Relaxed crystal structures

Y8GaB32 (Imm2), no spin, relaxed in r2SCAN:
{"group": "Imm2", "cell": {"a": 10.177, "b": 8.17, "c": 10.177}, "sites": [["Y", "4d", 0, 0.251, 0.18], ["Y", "4d", 0, 0.2549, 0.8229], ["Y", "8e", 0.1889, 0.2653, 0.4972], ["Ga", "2a", 0, 0, 0.4181], ["B", "4d", 0, 0.0984, 0.6082], ["B", "2b", 0, 0.5, 0.4058], ["B", "2b", 0, 0.5, 0.5764], ["B", "4c", 0.0888, 0, -0.0001], ["B", "4c", 0.413, 0, 0.4991], ["B", "4c", 0.1808, 0, 0.8549], ["B", "4c", 0.1392, 0, 0.6823], ["B", "4c", 0.3148, 0, 0.6388], ["B", "4c", 0.3555, 0, 0.8132], ["B", "4c", 0.1846, 0, 0.1414], ["B", "4c", 0.1601, 0, 0.3112], ["B", "4c", 0.3258, 0, 0.3523], ["B", "4c", 0.3627, 0, 0.1752], ["B", "8e", 0.2577, 0.1494, 0.2455], ["B", "8e", 0.2489, 0.1487, 0.7475]]}

Y8B32N (Imm2), no spin, relaxed in r2SCAN:
{"group": "Imm2", "cell": {"a": 10.115, "b": 8.062, "c": 10.102}, "sites": [["Y", "2a", 0, 0, 0.1774], ["Y", "2a", 0, 0, 0.8145], ["Y", "2b", 0, 0.5, 0.174], ["Y", "2b", 0, 0.5, 0.8061], ["Y", "4c", 0.1924, 0, 0.4975], ["Y", "4c", 0.3163, 0, -0.002], ["N", "2a", 0, 0, 0.4013], ["B", "4d", 0, 0.2181, 0.4079], ["B", "4d", 0, 0.2618, 0.5884], ["B", "8e", 0.0877, 0.2493, -0.0038], ["B", "8e", 0.1806, 0.2506, 0.8528], ["B", "8e", 0.1428, 0.25, 0.6784], ["B", "8e", 0.1817, 0.2491, 0.1396], ["B", "8e", 0.1449, 0.2523, 0.3145], ["B", "8e", 0.25, 0.1018, 0.2464], ["B", "8e", 0.2513, 0.1014, 0.7479]]}

Y8B31C (Imm2), no spin, relaxed in r2SCAN:
{"group": "Imm2", "cell": {"a": 9.951, "b": 8.069, "c": 10.003}, "sites": [["Y", "4d", 0, 0.2564, 0.1819], ["Y", "4d", 0, 0.2525, 0.8217], ["Y", "8e", 0.1837, 0.2558, 0.5047], ["C", "2a", 0, 0, 0.4166], ["B", "2a", 0, 0, 0.5811], ["B", "2b", 0, 0.5, 0.4186], ["B", "2b", 0, 0.5, 0.5954], ["B", "4c", 0.0873, 0, 0.003], ["B", "4c", 0.4125, 0, 0.5035], ["B", "4c", 0.1796, 0, 0.8589], ["B", "4c", 0.1426, 0, 0.6803], ["B", "4c", 0.3191, 0, 0.6461], ["B", "4c", 0.3569, 0, 0.8224], ["B", "4c", 0.1771, 0, 0.1487], ["B", "4c", 0.1358, 0, 0.3267], ["B", "4c", 0.3144, 0, 0.3641], ["B", "4c", 0.3532, 0, 0.1892], ["B", "8e", 0.2457, 0.1489, 0.2564], ["B", "8e", 0.2501, 0.1485, 0.753]]}

Y8AlB32 (Imm2), no spin, relaxed in r2SCAN:
{"group": "Imm2", "cell": {"a": 10.193, "b": 8.173, "c": 10.186}, "sites": [["Y", "4d", 0, 0.2499, 0.18], ["Y", "4d", 0, 0.2549, 0.8231], ["Y", "8e", 0.189, 0.2665, 0.4969], ["Al", "2a", 0, 0, 0.4204], ["B", "4d", 0, 0.0986, 0.609], ["B", "2b", 0, 0.5, 0.4047], ["B", "2b", 0, 0.5, 0.5752], ["B", "4c", 0.0891, 0, -0.0003], ["B", "4c", 0.4132, 0, 0.4989], ["B", "4c", 0.1812, 0, 0.8548], ["B", "4c", 0.1392, 0, 0.6821], ["B", "4c", 0.3147, 0, 0.6384], ["B", "4c", 0.3553, 0, 0.8125], ["B", "4c", 0.1853, 0, 0.141], ["B", "4c", 0.1606, 0, 0.3109], ["B", "4c", 0.3264, 0, 0.3516], ["B", "4c", 0.3636, 0, 0.1743], ["B", "8e", 0.2584, 0.1491, 0.245], ["B", "8e", 0.2485, 0.1486, 0.7469]]}
